Relaxed structures from a DFT study of an O vacancy near the interface of amorphous SiO2 on amorphous InGaZnO4

They can include metastable forms and reference structures, such as a clean host or a free molecule. Learned potentials proposed many of the starting structures, and made any amorphous part.

A reaction's end (Ga20H2In20O149Si35Zn20), relaxed in r2SCAN:
246
Lattice="11 0 0 0 11 0 0 0 26.3236" pbc="T T T"
O 4.847 10.358 0.012
Si 9.354 10.142 0.132
O 7.669 9.987 0.208
O 6.868 1.961 0.428
O 1.556 7.5 0.507
O 9.772 0.603 0.552
O 4.775 3.712 0.593
Zn 0.44 5.796 0.615
Ga 6.362 0.229 0.733
O 2.243 2.563 0.764
In 5.407 5.763 0.835
O 2.213 10.511 0.826
Zn 9.044 2.289 0.896
O 9.515 6.012 0.991
O 6.646 7.441 1.121
O 10.036 9.047 1.155
H 7.454 4.585 1.684
In 8.632 7.618 1.855
Ga 0.933 8.696 1.934
Zn 2.934 3.935 2.059
In 1.945 1.037 2.22
O 0.955 4.679 2.202
H 7.434 5.019 2.296
O 6.081 10.815 2.484
O 4.313 5.391 2.644
Zn 4.644 9.403 2.72
Ga 10.506 3.514 2.794
O 2.731 8.467 2.825
O 10.96 7.449 3.075
O 0.762 10.247 3.122
Zn 8.013 2.453 3.24
O 6.129 2.843 3.204
O 0.467 2.029 3.341
O 3.548 10.946 3.372
O 3.188 2.556 3.469
Zn 3.667 6.987 3.735
O 8.162 8.535 3.664
Ga 5.53 4.487 3.796
Zn 0.741 5.825 3.904
Zn 7.434 10.29 3.852
In 5.093 1.226 4.03
O 6.94 5.646 4.055
O 8.577 0.852 4.176
Ga 2.266 9.849 4.155
O 5.13 8.234 4.264
O 10.237 4.467 4.447
In 10.654 0.593 4.653
In 9.955 8.14 4.782
O 2.399 6.101 4.886
Zn 6.822 7.428 4.925
Ga 2.571 2.195 5.186
O 6.209 10.883 5.284
O 1.749 0.548 5.396
O 4.72 4.521 5.445
In 8.329 4.916 5.464
O 7.239 3.136 5.67
O 2.645 8.994 5.703
O 10.565 9.814 5.742
O 4.26 1.852 5.934
O 8.6 6.952 5.883
Zn 5.035 9.322 5.978
O 0.192 6.951 6.082
In 7.903 1.231 6.347
O 10.09 1.829 6.306
O 1.837 3.543 6.262
Zn 10.837 3.626 6.29
Ga 3.123 4.967 6.263
Ga 1.881 7.514 6.499
Ga 5.615 3.488 6.759
O 6.215 7.941 6.948
O 9.457 4.75 7.303
In 1.995 10.469 7.256
O 3.005 6.375 7.42
Ga 9.999 6.612 7.502
O 8.175 10.492 7.46
O 6.118 1.798 7.65
Zn 10.039 9.812 7.622
O 4.238 10.127 7.579
Ga 4.493 0.947 7.693
O 6.582 4.914 7.672
O 3.986 3.888 7.907
Ga 7.524 8.824 7.893
O 2.73 1.25 8.212
O 1.551 8.596 8.158
Zn 10.348 1.644 8.343
O 9.222 8.113 8.294
Zn 5.663 6.598 8.373
O 8.483 2.208 8.468
Ga 2.379 3.022 8.46
O 0.312 10.978 8.457
Ga 7.944 4.007 8.616
O 0.546 3.227 8.761
O 0.356 6.137 8.772
Ga 6.814 1.447 9.422
In 2.272 6.948 9.387
O 4.34 7.61 9.48
O 6.838 9.076 9.601
O 5.016 0.687 9.717
Ga 10.759 4.66 9.655
Zn 4.823 4.09 9.843
In 4.752 9.587 9.759
O 6.609 3.285 9.934
O 8.926 4.897 9.929
Zn 0.908 9.634 9.976
O 3.118 3.025 10.253
O 6.263 6.09 10.436
O 3.459 5.549 10.577
O 2.821 10.101 10.735
O 7.661 0.681 10.866
In 8.356 9.613 10.906
O 10.301 10.323 10.851
In 3.13 1.109 10.969
O 1.368 7.989 11.078
Ga 7.911 5.835 11.222
O 0.511 4.966 11.322
Ga 4.756 6.715 11.32
O 9.753 2.515 11.42
Zn 2.338 4.259 11.524
O 8.952 7.288 11.664
Ga 10.559 0.892 11.818
In 7.724 2.65 11.816
O 1.258 1.59 11.955
O 4.745 8.493 12.026
In 0.123 6.902 12.345
O 5.695 2.502 12.353
Zn 10.549 3.838 12.616
O 7.604 4.635 12.592
In 2.675 8.927 12.715
O 7.565 9.464 12.83
O 3.588 1.096 13.05
O 4.551 5.71 13.075
O 9.91 0.054 13.404
O 2.173 6.862 13.385
Si 5.091 1.523 13.535
O 2.433 4.161 13.454
Ga 5.74 9.188 13.514
O 5.916 0.121 13.649
Zn 8.498 7.883 13.551
Zn 7.895 0.198 13.717
O 10.241 5.499 13.663
O 10.392 8.39 13.694
O 1.355 10.162 13.75
In 5.94 4.205 13.892
Si 3.096 5.615 13.89
In 1.883 2.023 13.974
O 8.197 2.094 14.009
O 10.839 2.683 14.141
Si 10.821 9.887 14.139
O 6.611 7.729 14.373
O 4.061 9.21 14.497
O 5.081 2.517 14.784
Si 9.445 2.547 14.97
Si 9.738 5.453 15.198
O 8.626 6.646 15.397
O 9.064 4.025 15.531
O 6.336 5.281 15.534
O 3.394 5.631 15.482
Si 6.971 6.718 15.604
O 10.364 10.035 15.706
O 2.117 2.037 15.95
Si 4.034 9.69 16.064
O 9.707 1.556 16.217
O 10.99 5.689 16.177
O 5.368 10.581 16.267
O 7.888 10.763 16.448
O 2.728 10.529 16.485
Si 9.492 0.014 16.648
Si 3.565 5.101 17.008
O 6.615 7.405 17.019
Si 2.462 1.017 17.118
O 4.383 3.732 17.065
O 4.182 8.456 17.084
Si 6.503 0.175 17.227
O 6.302 1.773 17.392
O 2.068 4.925 17.629
Si 0.561 5.51 17.664
Si 4.954 2.519 17.935
Si 5.226 7.492 17.853
O 3.776 1.412 18.005
O 4.421 6.104 17.958
O 1.243 0.963 18.181
O 9.906 10.783 18.185
O 0.585 7.001 18.306
O 10.583 4.567 18.558
O 6.476 10.513 18.706
Si 10.917 0.728 19.039
O 10.077 2.084 19.324
O 5.715 8.056 19.3
O 5.353 3.088 19.411
O 2.629 8.098 19.626
Si 1.175 7.389 19.745
Si 10.342 3.586 19.822
Si 5.888 9.576 19.875
O 4.378 9.966 20.336
O 0.316 0.046 20.439
O 3.12 4.027 20.404
O 0.193 8.417 20.515
O 1.343 6.04 20.61
Si 4.7 3.86 20.655
O 0.653 3.526 20.755
O 9.118 4.109 20.777
O 5.273 5.366 20.866
Si 3.366 8.833 20.877
Si 1.794 4.584 21.113
O 6.782 9.69 21.209
Si 0.646 9.752 21.329
O 2.216 9.6 21.714
O 4.096 7.676 21.766
O 4.938 3.026 22.021
Si 5.064 6.418 22.076
Si 8.816 3.976 22.36
O 6.544 6.958 22.4
O 7.497 3.095 22.625
O 6.091 0.807 22.668
O 1.993 4.708 22.705
O 10.872 9.877 22.72
Si 6.786 10.348 22.709
O 8.966 8.086 22.853
Si 6.075 2.382 22.962
O 8.356 10.639 23.045
O 10.109 3.388 23.126
O 8.588 5.447 23.099
Si 7.9 6.947 23.235
O 4.439 5.592 23.354
Si 9.475 9.542 23.408
O 6.131 9.389 23.813
Si 2.973 5.116 23.906
O 5.695 2.628 24.52
Si 10.623 3.457 24.669
O 2.389 6.43 24.67
O 7.634 7.044 24.838
O 0.826 2.405 24.862
O 3.033 3.792 24.855
O 9.742 9.562 24.993
O 3.07 0.994 25.133
O 2.874 9.146 25.094
O 10.948 4.99 25.156
Si 2.336 2.436 25.469
O 9.265 3.188 25.55
In 8.737 5.322 25.557
In 6.19 8.509 25.644
Si 2.765 7.625 25.702
O 6.828 4.597 25.917
Si 3.231 10.541 25.897
Si 6.008 3.178 26.007
O 4.312 7.309 26.188

A reaction's end (Ga20H2In20O149Si35Zn20), relaxed in r2SCAN:
246
Lattice="11 0 0 0 11 0 0 0 26.3236" pbc="T T T"
O 4.809 10.359 0.008
O 6.961 4.551 0.053
Si 9.324 10.048 0.136
O 7.638 9.971 0.187
O 6.866 1.909 0.44
Zn 8.997 2.142 0.408
O 9.791 0.502 0.541
O 1.541 7.501 0.505
O 4.719 3.723 0.572
Zn 0.462 5.781 0.615
O 2.186 2.535 0.726
Ga 6.323 0.182 0.761
O 2.167 10.489 0.811
In 5.412 5.789 0.933
O 9.534 5.962 1.039
O 6.651 7.461 1.139
H 10.059 3.272 1.241
O 9.991 8.975 1.174
In 8.621 7.528 1.932
Ga 0.904 8.676 1.936
Zn 2.98 3.893 2.006
In 1.863 1.022 2.198
O 1.117 4.77 2.204
O 6.038 10.761 2.502
Ga 10.648 3.6 2.734
O 4.296 5.386 2.674
Zn 4.598 9.364 2.728
O 2.698 8.437 2.844
H 8.718 3.572 3.026
O 10.948 7.446 3.097
O 0.72 10.227 3.122
O 5.947 2.794 3.199
O 0.328 1.984 3.263
O 3.488 10.914 3.341
O 3.062 2.523 3.456
Zn 7.797 2.465 3.628
O 8.146 8.517 3.692
Ga 5.529 4.482 3.796
Zn 3.665 6.974 3.756
O 6.977 5.618 3.907
Zn 0.831 5.879 3.905
Zn 7.364 10.242 3.898
In 4.998 1.164 4.045
Ga 2.219 9.836 4.16
O 8.505 0.785 4.257
O 5.129 8.2 4.273
O 10.429 4.515 4.438
In 10.604 0.596 4.651
In 9.948 8.147 4.801
Zn 6.816 7.364 4.914
O 2.428 6.135 4.959
Ga 2.535 2.201 5.2
In 8.448 4.879 5.265
O 6.131 10.853 5.31
O 1.709 0.556 5.392
O 4.746 4.554 5.461
O 7.261 3.14 5.635
O 2.636 9.007 5.714
O 8.592 6.886 5.828
O 10.554 9.824 5.756
O 4.227 1.86 5.936
Zn 5.004 9.284 5.995
O 0.189 6.984 6.106
O 10.084 1.849 6.303
O 1.849 3.554 6.296
Zn 10.862 3.634 6.299
Ga 3.149 4.971 6.31
In 7.904 1.213 6.404
Ga 1.889 7.514 6.521
Ga 5.626 3.505 6.761
O 6.208 7.917 6.95
O 9.429 4.728 7.247
In 1.977 10.476 7.256
O 3.027 6.391 7.458
Ga 9.981 6.573 7.484
O 8.165 10.472 7.49
O 6.11 1.811 7.636
Zn 10.034 9.782 7.638
O 4.226 10.123 7.596
Ga 4.486 0.945 7.683
O 6.551 4.901 7.704
O 3.981 3.89 7.911
Ga 7.503 8.804 7.906
O 2.724 1.247 8.218
O 1.553 8.605 8.18
Zn 10.349 1.645 8.339
O 9.199 8.077 8.261
Zn 5.636 6.591 8.377
O 8.474 2.202 8.458
Ga 2.376 3.02 8.467
O 0.294 10.974 8.458
Ga 7.956 4.017 8.583
O 0.542 3.218 8.773
O 0.353 6.119 8.757
Ga 6.802 1.459 9.43
In 2.265 6.947 9.405
O 4.337 7.619 9.505
O 6.833 9.072 9.617
O 5.017 0.697 9.711
Ga 10.766 4.655 9.666
Zn 4.836 4.102 9.843
In 4.747 9.597 9.763
O 6.62 3.288 9.938
O 8.931 4.901 9.908
Zn 0.914 9.642 9.984
O 3.124 3.03 10.256
O 6.262 6.091 10.438
O 3.465 5.552 10.587
O 2.825 10.111 10.752
O 7.661 0.691 10.868
In 8.353 9.63 10.91
O 10.305 10.327 10.86
In 3.134 1.119 10.982
O 1.371 7.995 11.086
Ga 7.916 5.839 11.209
O 0.524 4.97 11.326
Ga 4.761 6.726 11.325
O 9.76 2.521 11.418
Zn 2.354 4.261 11.538
O 8.953 7.294 11.657
Ga 10.567 0.899 11.823
In 7.73 2.662 11.815
O 1.264 1.601 11.969
O 4.753 8.502 12.042
In 0.127 6.907 12.346
O 5.703 2.514 12.361
Zn 10.559 3.838 12.615
O 7.612 4.645 12.587
In 2.686 8.932 12.727
O 7.571 9.477 12.837
O 3.595 1.111 13.064
O 4.564 5.721 13.08
O 9.917 0.064 13.408
O 2.182 6.869 13.394
Si 5.099 1.539 13.545
O 2.447 4.172 13.469
Zn 8.5 7.889 13.545
Ga 5.75 9.199 13.526
O 10.227 5.504 13.643
O 5.924 0.137 13.658
Zn 7.902 0.214 13.724
O 10.394 8.396 13.688
O 1.361 10.165 13.755
In 5.956 4.222 13.898
Si 3.112 5.627 13.899
In 1.893 2.036 13.993
O 8.209 2.112 14.015
O 10.851 2.694 14.146
Si 10.825 9.892 14.137
O 6.63 7.747 14.394
O 4.074 9.219 14.51
O 5.088 2.537 14.791
Si 9.46 2.558 14.978
Si 9.758 5.465 15.189
O 8.649 6.657 15.409
O 9.092 4.039 15.544
O 6.358 5.296 15.543
O 3.427 5.651 15.488
Si 6.995 6.732 15.621
O 10.363 10.033 15.702
O 2.104 2.035 15.973
O 0.045 5.714 16.119
Si 4.051 9.701 16.076
O 9.719 1.557 16.217
O 5.376 10.604 16.274
O 2.74 10.531 16.497
O 7.893 10.773 16.456
Si 9.498 0.015 16.647
Si 3.599 5.127 17.017
O 6.649 7.416 17.041
Si 2.469 1.015 17.137
O 4.403 3.751 17.082
O 4.217 8.472 17.099
Si 6.512 0.194 17.235
O 6.316 1.793 17.393
O 2.098 4.963 17.629
Si 0.585 5.53 17.619
Si 4.968 2.531 17.946
Si 5.26 7.515 17.875
O 3.789 1.424 18.009
O 4.455 6.126 17.972
O 1.267 0.938 18.217
O 9.918 10.771 18.179
O 0.568 7.012 18.282
O 10.592 4.559 18.457
O 6.476 10.542 18.719
Si 10.915 0.72 19.042
O 10.078 2.085 19.281
O 5.737 8.091 19.324
O 5.369 3.08 19.428
O 2.604 8.142 19.588
Si 10.354 3.599 19.734
Si 1.168 7.399 19.717
Si 5.878 9.619 19.895
O 4.354 9.989 20.326
O 0.264 0.043 20.46
O 3.147 3.999 20.455
O 0.175 8.404 20.506
O 1.386 6.048 20.567
O 0.675 3.542 20.651
Si 4.731 3.855 20.677
O 9.127 4.157 20.661
O 5.278 5.376 20.851
Si 3.338 8.853 20.853
Si 1.798 4.587 21.089
O 6.74 9.786 21.245
Si 0.614 9.74 21.329
O 4.055 7.68 21.73
O 2.189 9.609 21.702
O 5.014 3.043 22.049
Si 5.027 6.429 22.052
Si 8.851 3.997 22.246
O 6.493 6.99 22.395
O 7.599 3.021 22.508
O 1.939 4.726 22.691
O 10.845 9.831 22.727
Si 6.769 10.371 22.775
O 6.094 0.841 22.871
O 10.228 3.5 22.937
O 8.918 8.054 22.859
Si 6.166 2.439 23.001
O 8.535 5.428 23.006
O 8.349 10.62 23.098
Si 7.854 6.905 23.214
O 4.395 5.593 23.32
Si 9.451 9.493 23.419
O 6.115 9.361 23.831
Si 2.944 5.095 23.889
O 5.882 2.887 24.54
Si 10.604 3.496 24.515
O 2.378 6.388 24.703
O 0.763 2.41 24.812
O 3.003 3.744 24.801
O 7.57 6.934 24.823
O 9.719 9.455 25.005
O 3.011 0.965 25.102
O 2.867 9.117 25.088
O 9.121 3.192 25.172
O 10.898 4.973 25.163
Si 2.277 2.411 25.432
In 8.731 5.306 25.601
Si 2.758 7.604 25.712
In 6.173 8.477 25.651
Si 3.194 10.524 25.887
Si 6.043 3.211 26.117
O 4.306 7.29 26.21

A reaction's end (Ga20H2In20O149Si35Zn20), relaxed in r2SCAN:
246
Lattice="11 0 0 0 11 0 0 0 26.3236" pbc="T T T"
O 4.849 10.359 0.009
Si 9.355 10.142 0.131
O 7.67 9.988 0.206
O 6.869 1.961 0.427
O 9.774 0.603 0.548
O 1.558 7.501 0.506
O 4.776 3.713 0.593
Zn 0.442 5.797 0.614
Ga 6.363 0.229 0.733
O 2.244 2.563 0.764
In 5.408 5.764 0.836
O 2.216 10.512 0.826
Zn 9.047 2.289 0.894
O 9.517 6.013 0.988
O 6.648 7.442 1.12
O 10.036 9.048 1.155
H 7.464 4.594 1.683
In 8.634 7.618 1.855
Ga 0.934 8.695 1.934
Zn 2.935 3.935 2.058
In 1.947 1.038 2.22
O 0.955 4.679 2.201
H 7.438 5.017 2.301
O 6.081 10.814 2.484
O 4.314 5.391 2.644
Zn 4.644 9.403 2.721
Ga 10.507 3.514 2.793
O 2.731 8.467 2.825
O 10.96 7.448 3.075
O 0.763 10.247 3.121
Zn 8.014 2.451 3.236
O 6.131 2.842 3.204
O 0.467 2.028 3.34
O 3.549 10.946 3.373
O 3.188 2.556 3.469
Zn 3.667 6.987 3.735
O 8.162 8.534 3.664
Ga 5.53 4.486 3.796
Zn 0.741 5.825 3.904
Zn 7.434 10.289 3.852
In 5.094 1.226 4.031
O 6.939 5.646 4.055
O 8.576 0.852 4.175
Ga 2.266 9.849 4.155
O 5.13 8.234 4.265
O 10.237 4.467 4.446
In 10.654 0.593 4.652
In 9.955 8.139 4.781
O 2.399 6.101 4.886
Zn 6.822 7.427 4.926
Ga 2.571 2.195 5.186
O 6.21 10.882 5.284
O 1.749 0.548 5.396
O 4.719 4.52 5.445
In 8.329 4.914 5.463
O 7.237 3.136 5.671
O 2.644 8.993 5.703
O 10.564 9.814 5.741
O 4.26 1.851 5.934
O 8.599 6.95 5.883
Zn 5.035 9.322 5.979
O 0.192 6.95 6.081
In 7.903 1.231 6.347
O 10.089 1.829 6.306
O 1.837 3.543 6.262
Zn 10.837 3.625 6.29
Ga 3.122 4.966 6.263
Ga 1.88 7.513 6.499
Ga 5.615 3.488 6.761
O 6.216 7.941 6.948
O 9.457 4.749 7.303
In 1.996 10.469 7.256
O 3.004 6.374 7.42
Ga 9.998 6.611 7.501
O 8.175 10.493 7.46
Zn 10.039 9.812 7.621
O 4.237 10.127 7.58
Ga 4.493 0.946 7.694
O 6.118 1.797 7.65
O 6.582 4.914 7.673
O 3.985 3.888 7.907
Ga 7.524 8.824 7.893
O 2.73 1.249 8.212
O 1.551 8.595 8.159
Zn 10.348 1.643 8.343
O 9.222 8.113 8.293
Zn 5.664 6.598 8.374
O 8.483 2.208 8.469
Ga 2.378 3.022 8.461
O 0.311 10.977 8.456
Ga 7.944 4.007 8.616
O 0.546 3.227 8.761
O 0.355 6.137 8.771
Ga 6.814 1.447 9.422
In 2.272 6.947 9.387
O 4.34 7.61 9.48
O 6.838 9.075 9.602
O 5.016 0.686 9.718
Ga 10.759 4.659 9.655
Zn 4.823 4.09 9.844
In 4.752 9.587 9.759
O 6.608 3.284 9.935
O 8.926 4.897 9.929
Zn 0.908 9.634 9.976
O 3.117 3.025 10.253
O 6.263 6.09 10.436
O 3.459 5.548 10.577
O 2.82 10.1 10.735
O 7.661 0.681 10.866
In 8.356 9.613 10.906
O 10.301 10.323 10.851
In 3.13 1.108 10.969
O 1.368 7.989 11.078
Ga 7.911 5.835 11.222
O 0.51 4.965 11.323
Ga 4.756 6.714 11.321
O 9.753 2.515 11.42
Zn 2.338 4.259 11.525
O 8.952 7.288 11.665
Ga 10.558 0.892 11.818
In 7.724 2.65 11.816
O 1.258 1.59 11.955
O 4.745 8.492 12.026
In 0.123 6.901 12.345
O 5.695 2.502 12.354
Zn 10.549 3.838 12.616
O 7.604 4.635 12.593
In 2.675 8.927 12.715
O 7.565 9.464 12.83
O 3.588 1.096 13.05
O 4.552 5.71 13.075
O 9.91 0.054 13.404
O 2.173 6.861 13.385
Si 5.091 1.523 13.535
O 2.433 4.162 13.454
Ga 5.74 9.188 13.514
O 5.916 0.121 13.649
Zn 8.498 7.883 13.551
Zn 7.895 0.198 13.716
O 10.241 5.499 13.663
O 10.392 8.39 13.694
O 1.355 10.162 13.75
In 5.94 4.205 13.892
Si 3.096 5.615 13.891
In 1.883 2.023 13.974
O 8.197 2.094 14.009
O 10.839 2.683 14.141
Si 10.821 9.887 14.139
O 6.611 7.729 14.373
O 4.061 9.21 14.497
O 5.081 2.516 14.784
Si 9.445 2.547 14.971
Si 9.738 5.453 15.199
O 8.626 6.646 15.397
O 9.064 4.025 15.531
O 6.336 5.281 15.535
O 3.394 5.631 15.482
Si 6.971 6.718 15.604
O 10.364 10.035 15.706
O 2.118 2.038 15.95
Si 4.034 9.69 16.064
O 9.706 1.556 16.218
O 10.99 5.689 16.177
O 5.369 10.58 16.267
O 7.889 10.762 16.45
O 2.728 10.53 16.485
Si 9.493 0.014 16.649
Si 3.566 5.101 17.009
O 6.615 7.405 17.019
Si 2.462 1.017 17.117
O 4.385 3.733 17.065
O 4.181 8.456 17.084
Si 6.503 0.175 17.227
O 6.303 1.773 17.39
O 2.068 4.925 17.629
Si 0.562 5.511 17.664
Si 4.955 2.519 17.935
Si 5.226 7.493 17.853
O 3.777 1.412 18.004
O 4.421 6.105 17.959
O 1.244 0.964 18.18
O 9.907 10.783 18.186
O 0.586 7.002 18.306
O 10.584 4.567 18.557
O 6.475 10.514 18.706
Si 10.918 0.728 19.039
O 10.078 2.084 19.325
O 5.716 8.058 19.3
O 5.355 3.088 19.411
O 2.629 8.1 19.625
Si 1.176 7.389 19.744
Si 10.343 3.587 19.821
Si 5.889 9.577 19.875
O 4.379 9.967 20.337
O 0.32 0.046 20.438
O 3.121 4.025 20.403
O 0.194 8.417 20.515
O 1.347 6.04 20.608
Si 4.701 3.859 20.654
O 0.654 3.527 20.755
O 9.119 4.11 20.777
O 5.273 5.366 20.865
Si 3.367 8.833 20.877
Si 1.796 4.584 21.112
O 6.784 9.692 21.209
Si 0.647 9.752 21.329
O 2.217 9.6 21.715
O 4.096 7.676 21.765
O 4.939 3.026 22.021
Si 5.065 6.418 22.075
Si 8.817 3.977 22.36
O 6.546 6.958 22.397
O 7.499 3.095 22.624
O 6.092 0.808 22.669
O 1.995 4.709 22.704
O 10.872 9.878 22.719
Si 6.787 10.348 22.709
O 8.966 8.086 22.851
Si 6.077 2.383 22.962
O 8.356 10.639 23.047
O 10.11 3.388 23.125
O 8.589 5.447 23.099
Si 7.9 6.947 23.233
O 4.441 5.593 23.354
Si 9.476 9.541 23.408
O 6.131 9.388 23.811
Si 2.974 5.117 23.906
O 5.697 2.631 24.519
Si 10.624 3.458 24.668
O 2.39 6.431 24.67
O 7.635 7.044 24.836
O 0.828 2.405 24.861
O 3.034 3.793 24.855
O 9.743 9.559 24.993
O 3.071 0.995 25.132
O 2.876 9.147 25.094
O 10.95 4.991 25.154
Si 2.338 2.437 25.468
O 9.267 3.189 25.549
In 8.738 5.323 25.555
In 6.191 8.51 25.643
Si 2.766 7.626 25.701
O 6.83 4.598 25.919
Si 3.233 10.542 25.896
Si 6.009 3.179 26.007
O 4.313 7.309 26.188

A reaction's end (Ga20H2In20O149Si35Zn20), relaxed in r2SCAN:
246
Lattice="11 0 0 0 11 0 0 0 26.3236" pbc="T T T"
O 6.901 4.554 0.031
O 4.731 10.291 0.088
O 7.606 10.004 0.18
Si 9.292 10.155 0.15
O 6.655 1.905 0.387
O 4.636 3.821 0.548
O 1.541 7.499 0.504
O 9.687 0.615 0.597
Zn 0.487 5.773 0.614
Ga 6.256 0.179 0.745
O 2.202 2.493 0.744
Zn 8.829 2.249 0.781
O 2.071 10.417 0.807
In 5.441 5.837 0.951
O 9.559 6.008 1.034
O 6.664 7.512 1.169
O 9.995 9.066 1.162
H 10.336 3.474 1.269
In 8.664 7.59 1.908
Ga 0.929 8.742 1.883
Zn 3.104 3.886 1.971
In 1.902 0.999 2.207
H 8.43 3.058 2.208
O 1.331 4.879 2.227
O 6.058 10.787 2.508
Ga 10.941 3.652 2.687
O 4.371 5.428 2.701
Zn 4.632 9.361 2.697
O 2.718 8.445 2.831
O 10.958 7.5 3.072
O 0.739 10.247 3.145
O 5.926 2.815 3.189
O 0.438 2.014 3.325
O 3.507 10.908 3.314
O 3.121 2.523 3.447
Zn 7.78 2.377 3.499
Zn 3.687 6.986 3.745
O 8.17 8.541 3.69
Ga 5.576 4.5 3.806
O 7.045 5.61 3.885
Zn 0.85 5.958 3.896
Zn 7.38 10.258 3.892
In 5.001 1.175 4.037
Ga 2.251 9.823 4.151
O 8.553 0.787 4.266
O 10.371 4.49 4.314
O 5.16 8.214 4.259
In 10.652 0.601 4.657
In 9.971 8.181 4.793
Zn 6.849 7.377 4.877
O 2.453 6.159 4.963
Ga 2.556 2.219 5.181
In 8.453 4.903 5.299
O 6.148 10.873 5.301
O 1.762 0.562 5.398
O 7.309 3.127 5.543
O 4.786 4.59 5.466
O 2.674 9.01 5.71
O 8.619 6.916 5.829
O 10.598 9.833 5.776
O 4.256 1.898 5.937
Zn 5.029 9.29 5.98
O 0.217 6.978 6.073
Zn 10.887 3.648 6.226
O 10.129 1.864 6.296
O 1.864 3.581 6.257
Ga 3.176 4.984 6.304
In 7.942 1.226 6.379
Ga 1.918 7.517 6.508
Ga 5.644 3.495 6.734
O 6.228 7.917 6.938
O 9.485 4.734 7.217
In 2.006 10.485 7.251
O 3.054 6.4 7.458
Ga 10.013 6.59 7.468
O 8.181 10.482 7.48
O 6.149 1.822 7.611
O 4.253 10.136 7.582
Ga 4.517 0.957 7.674
O 6.601 4.889 7.656
Zn 10.055 9.804 7.652
O 4.006 3.904 7.907
Ga 7.527 8.806 7.888
O 2.756 1.261 8.219
O 1.57 8.611 8.164
Zn 10.397 1.671 8.322
Zn 5.645 6.59 8.348
O 9.227 8.088 8.256
O 8.511 2.205 8.438
Ga 2.413 3.033 8.48
O 0.328 10.992 8.457
Ga 7.977 4.01 8.576
O 0.374 6.135 8.746
O 0.584 3.232 8.785
Ga 6.842 1.453 9.408
In 2.282 6.964 9.398
O 4.358 7.625 9.495
O 6.855 9.062 9.601
O 5.054 0.702 9.686
Ga 10.788 4.67 9.654
In 4.773 9.602 9.745
O 6.65 3.283 9.919
Zn 4.869 4.115 9.851
O 8.948 4.92 9.879
Zn 0.936 9.653 9.977
O 3.165 3.04 10.265
O 6.253 6.057 10.418
O 3.461 5.566 10.582
O 2.85 10.116 10.738
O 10.317 10.328 10.841
O 7.687 0.685 10.855
In 8.372 9.613 10.9
In 3.154 1.122 10.97
O 1.38 8.008 11.08
Ga 7.919 5.836 11.188
O 0.528 4.98 11.322
Ga 4.765 6.73 11.314
O 9.769 2.532 11.403
Zn 2.36 4.269 11.531
O 8.95 7.292 11.645
Ga 10.573 0.905 11.798
In 7.737 2.658 11.806
O 1.274 1.601 11.946
O 4.759 8.499 12.039
O 5.708 2.51 12.342
In 0.136 6.912 12.342
Zn 10.559 3.848 12.61
O 7.619 4.646 12.57
In 2.692 8.938 12.723
O 7.572 9.469 12.819
O 3.602 1.112 13.054
O 4.566 5.721 13.074
O 9.921 0.069 13.383
O 2.185 6.873 13.384
Si 5.107 1.539 13.532
O 2.446 4.175 13.461
Zn 8.5 7.883 13.54
Ga 5.751 9.2 13.523
O 5.929 0.135 13.645
O 10.236 5.51 13.647
Zn 7.908 0.21 13.681
O 10.392 8.401 13.672
O 1.36 10.168 13.75
In 5.962 4.225 13.887
Si 3.112 5.629 13.893
In 1.891 2.034 13.973
O 8.207 2.103 13.994
O 10.847 2.691 14.135
Si 10.82 9.897 14.124
O 6.632 7.756 14.395
O 4.072 9.224 14.507
O 5.104 2.538 14.777
Si 9.452 2.551 14.962
Si 9.748 5.457 15.188
O 8.645 6.655 15.404
O 9.07 4.031 15.519
O 6.35 5.302 15.532
O 3.412 5.661 15.484
Si 6.991 6.736 15.62
O 10.341 10.036 15.684
O 2.115 2.04 15.95
O 0.018 5.68 16.145
Si 4.044 9.706 16.073
O 9.704 1.554 16.206
O 5.369 10.611 16.269
O 2.732 10.536 16.496
O 7.883 10.765 16.491
Si 9.489 0.013 16.647
Si 3.584 5.131 17.011
O 6.64 7.415 17.041
Si 2.466 1.027 17.122
O 4.391 3.755 17.056
O 4.208 8.477 17.098
Si 6.495 0.198 17.246
O 6.309 1.8 17.391
O 2.087 4.961 17.631
Si 0.567 5.509 17.642
Si 4.958 2.543 17.93
Si 5.25 7.515 17.873
O 3.783 1.432 17.998
O 4.445 6.125 17.967
O 1.256 0.977 18.195
O 9.934 10.768 18.172
O 0.539 6.997 18.292
O 10.597 4.535 18.509
O 6.424 10.556 18.733
Si 10.923 0.722 19.038
O 10.063 2.069 19.31
O 5.724 8.09 19.323
O 5.348 3.111 19.406
O 2.578 8.079 19.626
Si 1.118 7.38 19.736
Si 10.351 3.575 19.786
Si 5.834 9.617 19.901
O 4.303 9.958 20.329
O 0.31 0.038 20.44
O 3.126 4.073 20.414
O 0.136 8.41 20.504
O 1.276 6.027 20.596
O 0.67 3.496 20.709
Si 4.703 3.874 20.657
O 9.14 4.133 20.734
O 5.296 5.371 20.88
Si 3.313 8.809 20.879
Si 1.771 4.585 21.102
Si 0.598 9.735 21.331
O 6.684 9.792 21.258
O 2.161 9.556 21.733
O 4.055 7.654 21.761
O 4.934 3.018 22.01
Si 5.03 6.407 22.093
Si 8.822 3.981 22.313
O 7.513 3.073 22.529
O 6.491 6.973 22.456
O 1.939 4.72 22.695
O 10.807 9.866 22.71
Si 6.725 10.39 22.783
O 6.048 0.859 22.885
O 8.905 8.078 22.923
Si 6.084 2.46 22.993
O 10.122 3.395 23.072
O 8.56 5.433 23.061
O 8.307 10.644 23.077
O 4.389 5.556 23.346
Si 7.862 6.906 23.266
Si 9.424 9.544 23.433
Si 2.938 5.041 23.907
O 6.078 9.389 23.853
O 5.759 2.95 24.506
Si 10.54 3.403 24.645
O 2.962 3.665 24.78
O 2.38 6.318 24.752
O 0.719 2.324 24.877
O 7.575 6.936 24.873
O 9.714 9.591 25.013
O 2.98 0.902 25.128
O 2.838 9.073 25.07
O 10.892 4.907 25.206
Si 2.244 2.35 25.448
O 9.107 3.142 25.41
In 8.72 5.277 25.648
Si 2.759 7.566 25.716
In 6.178 8.484 25.658
Si 3.137 10.458 25.902
Si 5.935 3.242 26.085
O 4.314 7.294 26.208
